Relaxed structures from a DFT study of these cases:
- bulk tetragonal (P4mm) PbZr0.5Ti0.5O3; ordered alloy, stress-free
- bulk cubic perovskite SrMoO3; stress-free
- a shorted capacitor of tetragonal (P4mm) PbZr0.5Ti0.5O3 (001) between SrO-ended SrMoO3(001) electrodes; 17 cation planes thick, ending in (Zr,Ti)O2, ordered alloy, cubic perovskite SrMoO3 strained to fit the film, abrupt single-domain model

They can include metastable forms, forms that only their symmetry keeps from distorting, and reference structures, such as a clean host or a free molecule. Many lattices were held, and may come from another functional. Learned potentials proposed many of the starting structures, and made any amorphous part.

A periodic stack of film and electrode (6 Mo, 72 O, 16 Pb, 8 Sr, 9 Ti and 9 Zr atoms), relaxed in r2SCAN+rVV10 with its third lattice vector free:
120
Lattice="5.6398 0 0 0 5.6398 0 0 0 49.6943" pbc="T T T"
Pb 0 0 0.008
Pb 2.82 2.82 0.008
O 1.361 1.459 1.643
O 4.279 1.459 1.643
O 1.361 4.181 1.643
O 4.279 4.181 1.643
Zr 2.82 0 1.895
Ti 0 2.82 1.977
O 0 2.82 3.761
O 2.82 0 3.912
Pb 0 0 4.221
Pb 2.82 2.82 4.221
O 1.362 1.458 5.851
O 4.278 1.458 5.851
O 1.362 4.181 5.851
O 4.278 4.181 5.851
Zr 2.82 0 6.096
Ti 0 2.82 6.187
O 0 2.82 7.969
O 2.82 0 8.115
Pb 0 0 8.426
Pb 2.82 2.82 8.426
O 1.362 1.458 10.054
O 4.278 1.458 10.054
O 1.362 4.181 10.054
O 4.278 4.181 10.054
Zr 2.82 0 10.298
Ti 0 2.82 10.389
O 0 2.82 12.171
O 2.82 0 12.318
Pb 0 0 12.627
Pb 2.82 2.82 12.627
O 1.362 1.458 14.254
O 4.278 1.458 14.254
O 1.362 4.181 14.254
O 4.278 4.181 14.254
Zr 2.82 0 14.499
Ti 0 2.82 14.588
O 0 2.82 16.369
O 2.82 0 16.519
Pb 0 0 16.829
Pb 2.82 2.82 16.829
O 1.362 1.458 18.456
O 4.278 1.458 18.456
O 1.362 4.181 18.456
O 4.278 4.181 18.456
Zr 2.82 0 18.699
Ti 0 2.82 18.793
O 0 2.82 20.574
O 2.82 0 20.72
Pb 0 0 21.034
Pb 2.82 2.82 21.034
O 1.362 1.458 22.661
O 4.278 1.458 22.661
O 1.362 4.181 22.661
O 4.278 4.181 22.661
Zr 2.82 0 22.894
Ti 0 2.82 23.001
O 0 2.82 24.785
O 2.82 0 24.918
Pb 0 0 25.238
Pb 2.82 2.82 25.238
O 1.359 1.461 26.873
O 4.281 1.461 26.873
O 1.359 4.178 26.873
O 4.281 4.178 26.873
Zr 2.82 0 27.075
Ti 0 2.82 27.207
O 0 2.82 29.024
O 2.82 0 29.098
Pb 0 0 29.409
Pb 2.82 2.82 29.409
O 1.365 1.455 31.119
O 4.275 1.455 31.119
O 1.365 4.185 31.119
O 4.275 4.185 31.119
Zr 2.82 0 31.247
Ti 0 2.82 31.327
O 2.82 0 33.239
O 0 2.82 33.165
Sr 0 0 33.476
Sr 2.82 2.82 33.476
O 1.412 1.408 35.248
O 4.228 1.408 35.248
O 1.412 4.232 35.248
O 4.228 4.232 35.248
Mo 2.82 0 35.305
Mo 0 2.82 35.266
Sr 0 0 37.35
O 2.82 0 37.291
O 0 2.82 37.27
Sr 2.82 2.82 37.35
Mo 2.82 0 39.284
O 1.409 1.411 39.261
O 4.231 1.411 39.261
Mo 0 2.82 39.273
O 1.409 4.229 39.261
O 4.231 4.229 39.261
O 2.82 0 41.248
O 0 2.82 41.24
Sr 0 0 41.328
Sr 2.82 2.82 41.328
Mo 2.82 0 43.234
O 1.41 1.41 43.169
O 4.23 1.41 43.169
O 1.41 4.23 43.169
O 4.23 4.23 43.169
Mo 0 2.82 43.261
O 2.82 0 45.149
O 0 2.82 45.12
Sr 0 0 45.482
Sr 2.82 2.82 45.482
O 1.366 1.454 47.102
O 4.274 1.454 47.102
O 1.366 4.186 47.102
O 4.274 4.186 47.102
Zr 2.82 0 47.408
Ti 0 2.82 47.459
O 0 2.82 49.246
O 2.82 0 49.405
